Relaxed surfaces of CoAsTe (P21/c)

Miller indices refer to the conventional cell with roughly a = 6.2 Å, b = 6.0 Å, c = 6.2 Å, beta = 107.0°. A slab's termination, or an adsorbate's site, needn't be the most stable one. Unless it was free, the lattice is the bulk crystal's, which may come from another functional.

A (100) slab (8 As, 8 Co and 8 Te atoms), relaxed in r2SCAN+rVV10:
24
Lattice="5.9564 0 0 0 6.1762 0 0 0 24.3486" pbc="T T F"
Te 0.767 2.97 7.185
Te 2.211 6.058 7.185
Co 0.001 0.76 8.039
Co 2.977 3.848 8.039
As 3.813 1.673 8.352
As 5.121 4.761 8.352
As 0.871 0.98 10.065
As 2.107 4.068 10.065
Co 2.918 1.94 10.616
Co 0.06 5.028 10.616
Te 5.19 2.737 11.279
Te 3.744 5.825 11.279
Te 2.212 2.101 13.07
Te 0.766 5.189 13.07
Co 5.896 2.898 13.732
Co 3.038 5.986 13.732
As 5.086 0.77 14.283
As 3.849 3.858 14.283
As 2.143 0.077 15.996
As 0.835 3.165 15.996
Co 5.955 0.99 16.309
Co 2.979 4.078 16.309
Te 3.746 1.868 17.163
Te 5.189 4.957 17.163
